Relaxed structures: Ia-3 Sc2O3(100) on P42/mnm SnO2(100)

1 cell of Sc2O3(100) on 6 of SnO2(100), with [010] along [010]; the film is strained by −2.3% and −3.4% in the plane and +2.5% along its normal. The learned potential PET-MAD placed the film on the substrate, for up to three pairs of terminations. DFT then relaxed up to 6 Å on each side of the interface, with the rest of the substrate held and the rest of the film rigid, and the same atoms of each slab alone.

The interface (192 O, 64 Sc and 48 Sn atoms), relaxed in r2SCAN+rVV10:
304
Lattice="0 9.5039 0 -9.6145 0 0 0 0 56" pbc="T T F"
O -6.41 1.725 7.279
O -3.206 1.725 7.279
O -0.001 1.725 7.279
O -6.41 6.477 7.279
O -3.206 6.477 7.279
O -0.001 6.477 7.279
Sn -8.013 2.321 8.313
Sn -4.808 2.321 8.313
Sn -1.603 2.321 8.313
Sn -8.013 7.073 8.313
Sn -4.808 7.073 8.313
Sn -1.603 7.073 8.313
O -6.41 3.425 9.172
O -3.205 3.425 9.172
O 0 3.425 9.172
O -6.41 8.177 9.172
O -3.205 8.177 9.172
O 0 8.177 9.172
O -8.013 0.973 9.83
O -4.809 0.973 9.83
O -1.604 0.973 9.83
O -8.013 5.725 9.83
O -4.809 5.725 9.83
O -1.604 5.725 9.83
Sn -6.411 0.005 10.715
Sn -3.206 0.005 10.715
Sn -0.001 0.005 10.715
Sn -6.411 4.757 10.715
Sn -3.206 4.757 10.715
Sn -0.001 4.757 10.715
O -8.013 3.822 11.622
O -4.809 3.822 11.622
O -1.604 3.822 11.622
O -8.013 8.574 11.622
O -4.809 8.574 11.622
O -1.604 8.574 11.622
O -6.41 1.451 12.174
O -3.205 1.451 12.174
O 0 1.451 12.174
O -6.41 6.203 12.174
O -3.205 6.203 12.174
O 0 6.203 12.174
Sn -8.012 2.376 13.087
Sn -4.807 2.376 13.087
Sn -1.602 2.376 13.087
Sn -8.012 7.128 13.087
Sn -4.807 7.128 13.087
Sn -1.602 7.128 13.087
O -6.41 3.3 14.01
O -3.205 3.3 14.01
O 0 3.3 14.01
O -6.41 8.052 14.01
O -3.205 8.052 14.01
O 0 8.052 14.01
O -8.012 0.923 14.539
O -4.807 0.923 14.539
O -1.602 0.923 14.539
O -8.012 5.676 14.539
O -4.807 5.676 14.539
O -1.602 5.676 14.539
Sn -6.41 0 15.463
Sn -3.205 0 15.463
Sn 0 0 15.463
Sn -6.41 4.752 15.463
Sn -3.205 4.752 15.463
Sn 0 4.752 15.463
O -8.012 3.828 16.386
O -4.807 3.828 16.386
O -1.602 3.828 16.386
O -8.012 8.58 16.386
O -4.807 8.58 16.386
O -1.602 8.58 16.386
O -6.41 1.452 16.915
O -3.205 1.452 16.915
O 0 1.452 16.915
O -6.41 6.204 16.915
O -3.205 6.204 16.915
O 0 6.204 16.915
Sn -8.012 2.376 17.839
Sn -4.807 2.376 17.839
Sn -1.602 2.376 17.839
Sn -8.012 7.128 17.839
Sn -4.807 7.128 17.839
Sn -1.602 7.128 17.839
O -6.41 3.3 18.762
O -3.205 3.3 18.762
O 0 3.3 18.762
O -6.41 8.052 18.762
O -3.205 8.052 18.762
O 0 8.052 18.762
O -8.012 0.923 19.291
O -4.807 0.923 19.291
O -1.602 0.923 19.291
O -8.012 5.676 19.291
O -4.807 5.676 19.291
O -1.602 5.676 19.291
Sn -6.41 0 20.215
Sn -3.205 0 20.215
Sn 0 0 20.215
Sn -6.41 4.752 20.215
Sn -3.205 4.752 20.215
Sn 0 4.752 20.215
O -8.014 3.832 21.13
O -4.806 3.834 21.129
O -1.597 3.853 21.129
O -1.597 8.579 21.142
O -8.012 8.589 21.16
O -4.817 8.589 21.157
O -6.398 1.479 21.638
O -3.215 1.452 21.649
O -0.003 1.472 21.631
O -3.229 6.213 21.64
O -9.585 6.199 21.667
O -6.418 6.216 21.697
Sn -1.596 2.377 22.517
Sn -1.61 7.054 22.537
Sn -7.996 2.382 22.576
Sn -4.818 2.392 22.587
Sn -7.995 7.148 22.64
Sn -4.836 7.154 22.629
O -3.166 3.298 23.435
O -0.005 3.277 23.513
O -6.414 3.351 23.486
O -0.052 8.004 23.514
O -3.172 8.055 23.457
O -6.441 8.089 23.654
O -8.07 0.887 23.924
O -4.698 5.719 24.036
O -4.823 0.978 24.054
O -1.664 1.024 24.051
O -8.03 5.712 24.107
O -1.575 5.73 24.106
Sn -3.297 9.463 24.849
Sn -0.082 9.497 24.81
Sn -3.135 4.609 24.95
Sn -9.561 4.658 24.998
Sn -6.324 4.774 24.99
Sn -6.484 0.141 25.192
O -4.686 3.884 25.909
O -4.756 8.671 25.975
O -1.72 8.933 25.991
O -8.006 3.961 26.083
O -1.532 4.084 26.074
O -8.377 9.21 26.218
O -6.572 1.68 26.355
O -6.166 6.031 26.529
Sc -8.171 1.697 27.531
Sc -4.812 7.161 27.551
Sc -6.529 4.505 27.955
Sc -1.672 9.114 28.057
O -0.411 1.221 28.531
O -3.023 7.531 28.559
O -5.211 3.066 28.817
O -7.892 5.832 28.829
O -5.662 8.257 28.843
O -7.41 0.607 28.92
O -7.847 3.213 28.967
O -5.219 5.667 29.057
O -2.937 0.687 29.16
O -0.484 8.085 29.234
Sc -6.437 1.991 29.999
Sc -6.641 6.892 30.008
Sc -4.177 8.866 30.05
Sc -1.658 1.902 30.081
Sc -1.8 6.92 30.144
Sc -8.894 9.498 30.065
Sc -4.357 4.172 30.164
Sc -8.711 4.666 30.161
O -0.351 3.264 31.031
O -5.106 0.803 31.107
O -3.11 5.572 31.067
O -7.96 8.056 31.129
O -2.991 2.948 31.294
O -0.461 5.872 31.325
O -0.812 0.68 31.401
O -2.662 8.18 31.409
O -7.764 1.192 31.51
O -5.659 3.412 31.465
O -7.41 5.439 31.455
O -5.31 7.677 31.49
Sc -1.732 4.414 32.183
Sc -6.537 9.185 32.246
Sc -9.253 2.042 32.585
Sc -4.457 2.054 32.58
Sc -8.615 6.797 32.586
Sc -3.828 6.814 32.592
Sc -6.537 4.427 32.997
Sc -1.73 9.182 32.961
O -2.975 1.183 33.703
O -7.782 2.922 33.703
O -5.291 5.935 33.703
O -0.484 7.674 33.703
O -5.617 0.685 33.787
O -0.81 3.42 33.786
O -2.649 5.437 33.786
O -7.456 8.172 33.787
O -0.344 0.803 34.119
O -5.152 3.302 34.119
O -7.922 5.555 34.119
O -3.115 8.054 34.119
Sc -4.133 0.024 35.11
Sc -6.537 2.053 35.11
Sc -1.729 2.053 35.11
Sc -8.94 4.082 35.11
Sc -4.133 4.776 35.11
Sc -6.537 6.805 35.11
Sc -1.73 6.805 35.11
Sc -8.94 8.834 35.111
O -7.922 0.803 36.101
O -3.115 3.302 36.101
O -0.344 5.555 36.101
O -5.152 8.054 36.101
O -2.649 0.685 36.434
O -7.456 3.42 36.434
O -5.617 5.437 36.434
O -0.81 8.172 36.434
O -5.291 1.183 36.517
O -0.484 2.922 36.518
O -2.975 5.935 36.517
O -7.782 7.674 36.518
Sc -1.729 4.429 37.281
Sc -6.537 9.181 37.281
Sc -8.603 2.053 37.633
Sc -3.796 2.053 37.633
Sc -9.278 6.804 37.633
Sc -4.47 6.804 37.633
Sc -6.537 4.429 37.985
Sc -1.729 9.181 37.985
O -0.484 1.183 38.748
O -5.291 2.922 38.748
O -7.782 5.935 38.748
O -2.975 7.674 38.748
O -7.456 0.685 38.832
O -2.649 3.42 38.832
O -0.81 5.437 38.832
O -5.617 8.172 38.832
O -3.115 0.803 39.164
O -7.922 3.302 39.164
O -5.151 5.555 39.165
O -0.344 8.054 39.165
Sc -8.94 0.024 40.155
Sc -6.537 2.053 40.156
Sc -1.73 2.053 40.155
Sc -4.133 4.082 40.156
Sc -8.94 4.776 40.156
Sc -6.537 6.805 40.156
Sc -1.729 6.804 40.156
Sc -4.133 8.834 40.156
O -5.152 0.803 41.146
O -0.344 3.302 41.146
O -3.115 5.555 41.146
O -7.922 8.054 41.146
O -0.81 0.685 41.479
O -5.617 3.42 41.48
O -7.456 5.437 41.479
O -2.649 8.172 41.479
O -7.782 1.183 41.563
O -2.975 2.922 41.563
O -0.484 5.935 41.563
O -5.291 7.675 41.563
Sc -1.73 4.428 42.282
Sc -6.537 9.182 42.297
Sc -9.281 2.047 42.667
Sc -4.431 2.052 42.678
Sc -8.639 6.805 42.678
Sc -3.793 6.812 42.669
Sc -1.732 9.181 43.008
Sc -6.534 4.434 43.068
O -2.938 1.18 43.776
O -0.87 3.368 43.8
O -2.587 5.491 43.796
O -0.521 7.676 43.772
O -5.599 0.686 43.858
O -7.81 2.956 43.909
O -5.259 5.915 43.927
O -7.474 8.175 43.859
O -0.293 0.775 44.15
O -5.178 3.292 44.219
O -7.887 5.574 44.226
O -3.171 8.08 44.156
Sc -6.51 1.935 45.087
Sc -9.189 4.143 45.086
Sc -3.875 4.712 45.085
Sc -6.56 6.943 45.102
Sc -4.039 0.04 45.195
Sc -9.041 8.812 45.187
Sc -1.577 1.947 45.322
Sc -1.874 6.899 45.312
O -7.789 0.668 46.02
O -3.012 3.219 46.047
O -0.435 5.634 46.049
O -5.312 8.227 46.054
O -2.677 0.658 46.499
O -0.316 2.996 46.492
O -3.11 5.839 46.493
O -0.798 8.2 46.488
O -5.41 1.391 46.793
O -7.693 7.516 46.791
Sc -6.566 9.215 47.137
Sc -3.604 2.056 47.55
Sc -9.481 6.81 47.549
Sc -1.72 4.425 47.555
O -2.769 3.234 48.726
O -0.679 5.616 48.729

The strained slab of Ia-3 Sc2O3(100) alone (96 O and 64 Sc atoms), relaxed in r2SCAN+rVV10:
160
Lattice="0 9.5039 0 -9.6145 0 0 0 0 35.84" pbc="T T F"
O -7.565 3.242 6.816
O -5.506 5.645 6.816
Sc -8.403 2.056 7.988
Sc -6.535 4.443 7.977
Sc -4.674 6.835 7.988
Sc -1.735 9.203 8.393
O -0.581 1.38 8.77
O -2.885 7.518 8.771
O -7.473 0.677 9.06
O -5.138 3.023 9.053
O -7.932 5.863 9.052
O -5.605 8.213 9.061
O -2.96 0.661 9.517
O -7.832 3.236 9.499
O -5.24 5.652 9.499
O -0.505 8.235 9.511
Sc -6.396 1.975 10.229
Sc -6.678 6.913 10.229
Sc -8.849 0.06 10.355
Sc -1.705 1.935 10.449
Sc -1.755 6.958 10.446
Sc -4.227 8.829 10.355
Sc -4.381 4.156 10.457
Sc -8.692 4.733 10.456
O -0.378 3.303 11.325
O -3.081 5.588 11.324
O -5.104 0.792 11.393
O -7.972 8.097 11.392
O -3.008 2.966 11.635
O -0.452 5.926 11.631
O -0.799 0.702 11.696
O -5.679 3.392 11.746
O -7.396 5.498 11.747
O -2.662 8.189 11.696
O -7.75 1.203 11.777
O -5.325 7.687 11.777
Sc -1.73 4.446 12.476
Sc -6.538 9.197 12.534
Sc -9.245 2.07 12.868
Sc -4.476 2.062 12.877
Sc -8.601 6.829 12.876
Sc -3.83 6.82 12.867
Sc -6.538 4.445 13.268
Sc -1.731 9.197 13.254
O -2.976 1.2 13.99
O -7.784 2.939 13.99
O -5.292 5.952 13.989
O -0.485 7.691 13.99
O -5.618 0.702 14.073
O -0.811 3.437 14.073
O -2.65 5.454 14.073
O -7.457 8.189 14.073
O -0.345 0.82 14.406
O -5.153 3.319 14.406
O -7.923 5.572 14.406
O -3.116 8.071 14.406
Sc -4.134 0.041 15.397
Sc -6.538 2.069 15.397
Sc -1.73 2.069 15.397
Sc -8.941 4.098 15.397
Sc -4.134 4.793 15.397
Sc -6.538 6.821 15.397
Sc -1.731 6.821 15.397
Sc -8.942 8.85 15.397
O -7.923 0.82 16.388
O -3.116 3.319 16.388
O -0.346 5.572 16.388
O -5.153 8.071 16.388
O -2.65 0.702 16.721
O -7.457 3.437 16.721
O -5.619 5.454 16.721
O -0.811 8.188 16.721
O -5.292 1.2 16.804
O -0.485 2.939 16.805
O -2.976 5.952 16.804
O -7.784 7.691 16.805
Sc -1.731 4.446 17.568
Sc -6.538 9.197 17.568
Sc -8.604 2.069 17.92
Sc -3.797 2.07 17.919
Sc -9.279 6.821 17.92
Sc -4.471 6.821 17.92
Sc -6.538 4.446 18.271
Sc -1.731 9.197 18.272
O -0.485 1.2 19.035
O -5.292 2.939 19.035
O -7.784 5.952 19.035
O -2.976 7.691 19.035
O -7.457 0.702 19.119
O -2.65 3.437 19.119
O -0.811 5.454 19.119
O -5.618 8.188 19.119
O -3.116 0.82 19.451
O -7.923 3.319 19.451
O -5.153 5.572 19.451
O -0.346 8.071 19.451
Sc -8.942 0.041 20.442
Sc -6.538 2.07 20.442
Sc -1.731 2.069 20.442
Sc -4.134 4.098 20.443
Sc -8.941 4.793 20.443
Sc -6.538 6.821 20.442
Sc -1.731 6.821 20.442
Sc -4.134 8.85 20.442
O -5.153 0.82 21.433
O -0.346 3.319 21.433
O -3.116 5.572 21.433
O -7.923 8.071 21.433
O -0.811 0.702 21.766
O -7.784 1.2 21.85
O -2.976 2.939 21.85
O -5.619 3.437 21.766
O -7.457 5.454 21.766
O -0.485 5.952 21.85
O -5.292 7.691 21.85
O -2.65 8.189 21.766
Sc -1.731 4.445 22.569
Sc -6.538 9.199 22.584
Sc -9.282 2.063 22.954
Sc -4.433 2.068 22.964
Sc -8.64 6.822 22.965
Sc -3.795 6.829 22.956
Sc -1.733 9.198 23.295
Sc -6.535 4.451 23.355
O -5.6 0.703 24.145
O -2.939 1.197 24.063
O -0.871 3.385 24.087
O -2.588 5.508 24.083
O -0.522 7.693 24.059
O -7.475 8.192 24.146
O -7.812 2.973 24.195
O -5.26 5.932 24.214
O -0.294 0.792 24.436
O -3.172 8.097 24.443
O -5.179 3.309 24.506
O -7.888 5.591 24.513
Sc -6.511 1.951 25.374
Sc -9.19 4.159 25.372
Sc -3.876 4.728 25.372
Sc -6.561 6.96 25.389
Sc -4.04 0.057 25.482
Sc -9.042 8.829 25.474
Sc -1.578 1.964 25.609
Sc -1.875 6.916 25.599
O -7.79 0.684 26.306
O -3.013 3.236 26.333
O -0.436 5.651 26.336
O -5.313 8.244 26.341
O -2.678 0.674 26.786
O -0.317 3.013 26.779
O -3.111 5.856 26.78
O -0.799 8.217 26.775
O -5.412 1.408 27.08
O -7.694 7.532 27.078
Sc -6.567 9.232 27.424
Sc -3.605 2.073 27.837
Sc -1.722 4.442 27.842
Sc -9.482 6.826 27.836
O -2.77 3.251 29.012
O -0.68 5.633 29.016

The interface (192 O, 64 Sc and 48 Sn atoms), relaxed in r2SCAN+rVV10:
304
Lattice="0 9.5039 0 -9.6145 0 0 0 0 56" pbc="T T F"
O -6.41 1.725 7.27
O -3.206 1.725 7.27
O -0.001 1.725 7.27
O -6.41 6.477 7.27
O -3.206 6.477 7.27
O -0.001 6.477 7.27
Sn -8.013 2.321 8.304
Sn -4.808 2.321 8.304
Sn -1.603 2.321 8.304
Sn -8.013 7.073 8.304
Sn -4.808 7.073 8.304
Sn -1.603 7.073 8.304
O -6.41 3.425 9.164
O -3.205 3.425 9.164
O 0 3.425 9.164
O -6.41 8.177 9.164
O -3.205 8.177 9.164
O 0 8.177 9.164
O -8.013 0.973 9.822
O -4.809 0.973 9.822
O -1.604 0.973 9.822
O -8.013 5.725 9.822
O -4.809 5.725 9.822
O -1.604 5.725 9.822
Sn -6.411 0.005 10.706
Sn -3.206 0.005 10.706
Sn -0.001 0.005 10.706
Sn -6.411 4.757 10.706
Sn -3.206 4.757 10.706
Sn -0.001 4.757 10.706
O -8.013 3.822 11.614
O -4.809 3.822 11.614
O -1.604 3.822 11.614
O -8.013 8.574 11.614
O -4.809 8.574 11.614
O -1.604 8.574 11.614
O -6.41 1.451 12.165
O -3.205 1.451 12.165
O 0 1.451 12.165
O -6.41 6.203 12.165
O -3.205 6.203 12.165
O 0 6.203 12.165
Sn -8.012 2.376 13.078
Sn -4.807 2.376 13.078
Sn -1.602 2.376 13.078
Sn -8.012 7.128 13.078
Sn -4.807 7.128 13.078
Sn -1.602 7.128 13.078
O -6.41 3.3 14.002
O -3.205 3.3 14.002
O 0 3.3 14.002
O -6.41 8.052 14.002
O -3.205 8.052 14.002
O 0 8.052 14.002
O -8.012 0.923 14.53
O -4.807 0.923 14.53
O -1.602 0.923 14.53
O -8.012 5.676 14.53
O -4.807 5.676 14.53
O -1.602 5.676 14.53
Sn -6.41 0 15.454
Sn -3.205 0 15.454
Sn 0 0 15.454
Sn -6.41 4.752 15.454
Sn -3.205 4.752 15.454
Sn 0 4.752 15.454
O -8.012 3.828 16.378
O -4.807 3.828 16.378
O -1.602 3.828 16.378
O -8.012 8.58 16.378
O -4.807 8.58 16.378
O -1.602 8.58 16.378
O -6.41 1.452 16.907
O -3.205 1.452 16.907
O 0 1.452 16.907
O -6.41 6.204 16.907
O -3.205 6.204 16.907
O 0 6.204 16.907
Sn -8.012 2.376 17.83
Sn -4.807 2.376 17.83
Sn -1.602 2.376 17.83
Sn -8.012 7.128 17.83
Sn -4.807 7.128 17.83
Sn -1.602 7.128 17.83
O -6.41 3.3 18.754
O -3.205 3.3 18.754
O 0 3.3 18.754
O -6.41 8.052 18.754
O -3.205 8.052 18.754
O 0 8.052 18.754
O -8.012 0.923 19.282
O -4.807 0.923 19.282
O -1.602 0.923 19.282
O -8.012 5.676 19.282
O -4.807 5.676 19.282
O -1.602 5.676 19.282
Sn -6.41 0 20.206
Sn -3.205 0 20.206
Sn 0 0 20.206
Sn -6.41 4.752 20.206
Sn -3.205 4.752 20.206
Sn 0 4.752 20.206
O -8.011 3.837 21.119
O -1.601 3.827 21.118
O -4.812 3.863 21.136
O -4.808 8.56 21.133
O -8.012 8.584 21.155
O -1.595 8.597 21.165
O -3.228 1.462 21.642
O -0.002 1.473 21.624
O -6.389 1.461 21.656
O -6.44 6.168 21.692
O -3.157 6.184 21.685
O -0.001 6.2 21.718
Sn -8.017 2.387 22.538
Sn -1.609 2.366 22.549
Sn -4.791 7.043 22.54
Sn -4.812 2.415 22.552
Sn -8.033 7.133 22.628
Sn -1.567 7.181 22.651
O -6.428 3.318 23.513
O -3.214 3.336 23.453
O -0.005 3.318 23.461
O -6.367 8.011 23.468
O -3.245 8.057 23.487
O -9.561 8.123 23.644
O -7.959 0.955 23.952
O -1.615 0.966 24.008
O -4.75 1.042 24.084
O -1.631 5.8 24.143
O -8.021 5.759 24.192
O -4.833 5.78 24.172
Sn -6.329 9.474 24.768
Sn -3.152 9.46 24.897
Sn -3.255 4.651 24.983
Sn -0.066 4.674 24.955
Sn -9.521 0.193 25.123
Sn -6.466 4.647 25.066
O -4.851 3.978 26.014
O -1.657 4.01 25.97
O -1.642 8.784 25.996
O -8.13 3.986 26.064
O -4.763 8.916 26.079
O -7.655 9.212 26.177
O -0.21 1.567 26.485
Sc -1.396 0.437 27.849
Sc -6.385 0.66 27.845
Sc -9.189 3.046 27.972
Sc -4.314 7.657 28.04
O -5.54 6.237 28.622
O -3.098 9.305 28.629
O -7.888 1.405 28.715
O -0.888 4.396 28.711
O -5.268 1.966 28.779
O -8.309 6.823 28.818
O -0.445 8.721 28.929
O -5.665 8.823 29.058
O -0.827 1.843 29.167
O -7.925 4.001 29.162
O -3.051 6.653 29.152
Sc -9.174 5.435 29.899
Sc -6.839 7.309 29.966
Sc -4.294 0.665 30.111
Sc -6.755 2.706 30.084
Sc -4.421 5.486 30.121
Sc -1.924 8.012 30.142
Sc -9.094 0.545 30.191
Sc -1.757 3.348 30.183
O -2.916 1.865 31.07
O -5.704 4.128 31.084
O -0.928 6.588 31.121
O -7.695 8.838 31.097
O -8.193 1.96 31.438
O -3.072 4.487 31.353
O -5.255 6.73 31.411
O -3.419 8.759 31.41
O -5.546 1.499 31.509
O -0.423 3.982 31.46
O -7.898 6.189 31.465
O -0.748 9.205 31.567
Sc -4.315 2.997 32.243
Sc -9.101 7.686 32.258
Sc -7.044 0.598 32.608
Sc -2.251 0.596 32.617
Sc -6.419 5.363 32.598
Sc -1.58 5.351 32.606
Sc -9.115 2.972 32.973
Sc -4.327 7.734 32.959
O -0.757 1.465 33.721
O -7.88 4.478 33.72
O -3.073 6.217 33.721
O -5.564 9.23 33.721
O -3.399 1.963 33.804
O -5.238 3.98 33.804
O -0.43 6.715 33.804
O -8.206 8.732 33.804
O -7.741 1.845 34.137
O -0.897 4.098 34.137
O -5.704 6.597 34.137
O -2.933 8.85 34.137
Sc -9.126 0.596 35.128
Sc -4.318 0.596 35.128
Sc -1.915 2.625 35.128
Sc -6.722 3.319 35.128
Sc -9.126 5.348 35.128
Sc -4.319 5.348 35.128
Sc -1.915 7.377 35.128
Sc -6.722 8.071 35.128
O -5.704 1.845 36.119
O -2.933 4.098 36.119
O -7.741 6.597 36.119
O -0.896 8.85 36.119
O -3.073 1.466 36.535
O -0.43 1.963 36.452
O -8.206 3.98 36.451
O -5.564 4.478 36.535
O -0.757 6.217 36.535
O -3.399 6.715 36.452
O -5.238 8.732 36.452
O -7.88 9.23 36.535
Sc -4.318 2.972 37.299
Sc -9.125 7.724 37.299
Sc -6.385 0.596 37.65
Sc -1.577 0.596 37.651
Sc -7.059 5.348 37.651
Sc -2.252 5.348 37.651
Sc -9.125 2.972 38.002
Sc -4.318 7.724 38.002
O -7.88 1.466 38.766
O -5.238 1.963 38.85
O -3.399 3.981 38.85
O -0.757 4.478 38.766
O -5.564 6.217 38.766
O -8.206 6.715 38.849
O -0.43 8.732 38.849
O -3.073 9.23 38.766
O -0.897 1.845 39.182
O -7.74 4.098 39.182
O -2.933 6.597 39.182
O -5.704 8.85 39.182
Sc -9.126 0.596 40.173
Sc -4.319 0.596 40.173
Sc -6.722 2.625 40.173
Sc -1.915 3.319 40.173
Sc -9.125 5.348 40.173
Sc -4.318 5.348 40.173
Sc -6.722 7.376 40.173
Sc -1.915 8.071 40.173
O -2.933 1.845 41.164
O -5.704 4.098 41.164
O -0.896 6.597 41.164
O -7.741 8.85 41.164
O -8.206 1.963 41.497
O -0.43 3.98 41.497
O -5.238 6.715 41.497
O -3.399 8.732 41.497
O -5.564 1.466 41.581
O -3.073 4.478 41.581
O -7.88 6.217 41.581
O -0.757 9.23 41.581
Sc -4.33 2.977 42.328
Sc -9.117 7.71 42.345
Sc -7.007 0.565 42.681
Sc -2.254 0.588 42.672
Sc -6.396 5.353 42.704
Sc -1.59 5.354 42.687
Sc -9.096 2.978 43.038
Sc -4.362 7.774 43.038
O -3.406 1.946 43.818
O -7.889 4.479 43.835
O -3.104 6.246 43.761
O -5.539 9.268 43.822
O -0.735 1.482 43.877
O -5.23 4.003 43.885
O -0.427 6.685 43.946
O -8.173 8.703 43.861
O -7.706 1.825 44.18
O -0.881 4.094 44.23
O -5.768 6.62 44.201
O -2.894 8.852 44.162
Sc -9.008 0.476 45.082
Sc -2.05 2.586 45.052
Sc -6.619 3.185 45.198
Sc -9.168 5.275 45.211
Sc -4.373 5.46 45.173
Sc -1.979 7.424 45.165
Sc -4.265 0.501 45.41
Sc -6.57 8.145 45.377
O -2.97 4.108 46.037
O -0.788 8.794 46.047
O -5.482 1.948 46.187
O -7.715 6.612 46.437
O -5.08 8.593 46.402
O -8.2 3.866 46.492
O -3.298 6.657 46.475
O -2.821 1.534 46.555
O -7.928 9.267 46.606
O -5.569 4.551 46.661
O -0.603 6.103 46.954
Sc -9.17 7.9 47.179
Sc -4.072 2.917 47.297
Sc -7.156 5.077 47.484
Sc -2.414 5.325 47.539
O -3.392 4.126 48.702

The strained slab of Ia-3 Sc2O3(100) alone (96 O and 64 Sc atoms), relaxed in r2SCAN+rVV10:
160
Lattice="0 9.5039 0 -9.6145 0 0 0 0 35.84" pbc="T T F"
O -0.433 1.843 6.859
Sc -1.391 0.623 8.021
Sc -6.257 0.868 8.095
Sc -9.352 3.044 8.265
Sc -4.251 7.564 8.388
O -3.189 9.362 8.63
O -7.848 1.403 8.904
O -0.995 4.432 9.005
O -5.495 6.198 8.952
O -5.22 2.089 9.074
O -0.502 8.815 9.104
O -8.334 6.88 9.153
O -5.687 8.857 9.164
O -7.945 4.01 9.379
O -0.831 1.855 9.523
O -3.024 6.677 9.523
Sc -9.159 5.465 10.145
Sc -6.845 7.324 10.194
Sc -9.055 0.514 10.393
Sc -4.26 0.673 10.367
Sc -6.801 2.773 10.363
Sc -1.833 8.052 10.398
Sc -1.755 3.373 10.509
Sc -4.408 5.485 10.476
O -2.925 1.865 11.334
O -5.71 4.136 11.381
O -0.91 6.618 11.397
O -7.66 8.854 11.363
O -3.388 8.78 11.63
O -5.534 1.482 11.737
O -8.19 1.966 11.684
O -0.399 4.015 11.745
O -3.069 4.479 11.688
O -7.881 6.196 11.736
O -5.242 6.759 11.704
O -0.709 9.227 11.81
Sc -4.323 2.987 12.526
Sc -9.065 7.696 12.523
Sc -7.03 0.61 12.865
Sc -2.22 0.61 12.881
Sc -6.412 5.393 12.881
Sc -1.554 5.376 12.889
Sc -9.093 2.988 13.239
Sc -4.307 7.755 13.226
O -0.736 1.484 13.989
O -7.859 4.497 13.989
O -3.052 6.236 13.989
O -5.543 9.248 13.989
O -3.378 1.981 14.073
O -5.217 3.999 14.073
O -0.41 6.733 14.073
O -8.185 8.751 14.073
O -7.72 1.864 14.406
O -0.876 4.117 14.405
O -5.683 6.616 14.405
O -2.912 8.868 14.405
Sc -9.105 0.614 15.397
Sc -4.297 0.614 15.397
Sc -1.894 2.643 15.397
Sc -6.701 3.337 15.396
Sc -9.105 5.366 15.396
Sc -4.298 5.366 15.397
Sc -1.894 7.395 15.397
Sc -6.701 8.089 15.397
O -5.683 1.864 16.387
O -2.913 4.117 16.387
O -7.72 6.616 16.387
O -0.875 8.868 16.387
O -0.41 1.982 16.72
O -8.185 3.999 16.72
O -3.378 6.733 16.72
O -5.217 8.751 16.72
O -3.052 1.484 16.804
O -5.543 4.496 16.804
O -0.736 6.236 16.804
O -7.859 9.248 16.804
Sc -4.297 2.99 17.567
Sc -9.105 7.742 17.567
Sc -6.364 0.614 17.919
Sc -1.556 0.614 17.919
Sc -7.038 5.366 17.919
Sc -2.231 5.366 17.919
Sc -9.104 2.99 18.271
Sc -4.298 7.742 18.271
O -7.859 1.484 19.034
O -0.736 4.497 19.034
O -5.543 6.236 19.034
O -3.052 9.248 19.034
O -5.217 1.982 19.118
O -3.378 3.999 19.118
O -8.185 6.733 19.118
O -0.41 8.751 19.118
O -0.876 1.864 19.451
O -7.719 4.116 19.451
O -2.913 6.616 19.451
O -5.683 8.868 19.451
Sc -9.105 0.614 20.442
Sc -4.298 0.614 20.442
Sc -6.701 2.643 20.442
Sc -1.894 3.337 20.442
Sc -9.105 5.366 20.442
Sc -4.298 5.366 20.442
Sc -6.701 7.395 20.442
Sc -1.894 8.089 20.442
O -2.913 1.864 21.432
O -5.683 4.117 21.433
O -0.875 6.616 21.433
O -7.72 8.869 21.433
O -5.543 1.484 21.849
O -8.185 1.981 21.766
O -0.41 3.999 21.765
O -3.052 4.497 21.849
O -7.859 6.236 21.849
O -5.217 6.734 21.765
O -3.378 8.751 21.765
O -0.736 9.248 21.849
Sc -4.31 2.995 22.596
Sc -9.096 7.729 22.613
Sc -6.986 0.584 22.95
Sc -2.233 0.607 22.941
Sc -6.375 5.372 22.973
Sc -1.569 5.372 22.956
Sc -9.075 2.996 23.306
Sc -4.341 7.793 23.306
O -3.083 6.264 24.03
O -0.715 1.501 24.146
O -3.385 1.965 24.086
O -7.868 4.497 24.103
O -8.152 8.722 24.13
O -5.518 9.287 24.09
O -5.209 4.022 24.153
O -0.406 6.703 24.215
O -7.686 1.844 24.448
O -2.873 8.871 24.431
O -0.86 4.113 24.499
O -5.747 6.638 24.47
Sc -2.029 2.604 25.32
Sc -8.988 0.495 25.351
Sc -4.352 5.478 25.442
Sc -1.958 7.443 25.434
Sc -6.598 3.203 25.466
Sc -9.147 5.294 25.48
Sc -6.549 8.164 25.646
Sc -4.244 0.52 25.679
O -2.949 4.127 26.306
O -0.767 8.812 26.315
O -5.461 1.966 26.456
O -7.694 6.63 26.705
O -3.277 6.675 26.743
O -5.059 8.612 26.671
O -2.8 1.553 26.823
O -8.18 3.885 26.761
O -5.548 4.57 26.93
O -7.907 9.285 26.875
O -0.582 6.121 27.222
Sc -9.149 7.919 27.448
Sc -4.051 2.935 27.566
Sc -7.136 5.096 27.753
Sc -2.393 5.344 27.808
O -3.371 4.145 28.97
